Relaxed structures from a DFT study of the reaction CCHCHCHC* → CCHCHCC* + H* on Al/Ni-terminated NiAl(110) precovered with 8.5 O per nm²

They can include metastable forms and reference structures, such as a clean host or a free molecule. Learned potentials proposed many of the starting structures, and made any amorphous part.

A slab (Al32Ni32O8), relaxed in rev-vdW-DF2 with the first 32 atoms held:
72
Lattice="9.9787 0 0 -3.3262 9.408 0 0 0 22.5" pbc="T T F"
Ni 0 0 6
Al 2.495 0 6
Ni 4.989 0 6
Al 7.484 0 6
Al -0.832 2.352 6
Ni 1.663 2.352 6
Al 4.158 2.352 6
Ni 6.652 2.352 6
Ni -1.663 4.704 6
Al 0.832 4.704 6
Ni 3.326 4.704 6
Al 5.821 4.704 6
Al -2.495 7.056 6
Ni 0 7.056 6
Al 2.495 7.056 6
Ni 4.989 7.056 6
Al 0.832 1.176 8.037
Ni 3.326 1.176 8.037
Al 5.821 1.176 8.037
Ni 8.316 1.176 8.037
Ni 0 3.528 8.037
Al 2.495 3.528 8.037
Ni 4.989 3.528 8.037
Al 7.484 3.528 8.037
Al -0.832 5.88 8.037
Ni 1.663 5.88 8.037
Al 4.158 5.88 8.037
Ni 6.653 5.88 8.037
Ni -1.663 8.232 8.037
Al 0.832 8.232 8.037
Ni 3.326 8.232 8.037
Al 5.821 8.232 8.037
Al 0.849 4.756 9.95
Al 4.126 9.371 9.937
Al 2.47 0.016 10.029
Al 4.154 2.354 10.043
Al 5.842 4.689 10.014
Al 2.477 7.068 10.006
Ni 4.927 0.033 10.119
Ni 1.652 2.334 10.109
Al 9.143 2.349 10.092
Ni 6.662 2.355 10.084
Ni 3.381 4.698 10.081
Ni 8.279 4.704 10.141
Ni 5.02 7.028 10.092
Al -2.495 7.054 10.059
Ni -0.025 7.1 10.133
Ni -3.319 9.398 10.121
Ni 0.166 3.789 11.823
Ni 8.084 0.898 11.858
Ni 3.247 1.214 11.911
Ni 4.892 3.63 11.914
Ni 6.619 5.845 11.911
Ni 1.726 5.873 11.913
Ni 3.308 8.242 11.851
Ni -1.703 8.291 11.908
Al 2.501 3.596 12.314
Al 4.078 5.913 12.302
Al 5.809 1.145 12.503
Al -0.757 5.869 12.522
Al 0.937 8.173 12.54
Al 5.706 8.221 12.593
Al 7.672 3.38 12.724
Al 0.584 1.388 12.845
O 9.078 2.341 13.113
O 6.085 2.764 13.196
O 4.433 0.364 13.273
O 2.088 2.169 13.304
O 7.855 5.035 13.265
O 5.365 6.63 13.3
O -0.497 7.442 13.261
O -2.916 9.112 13.297
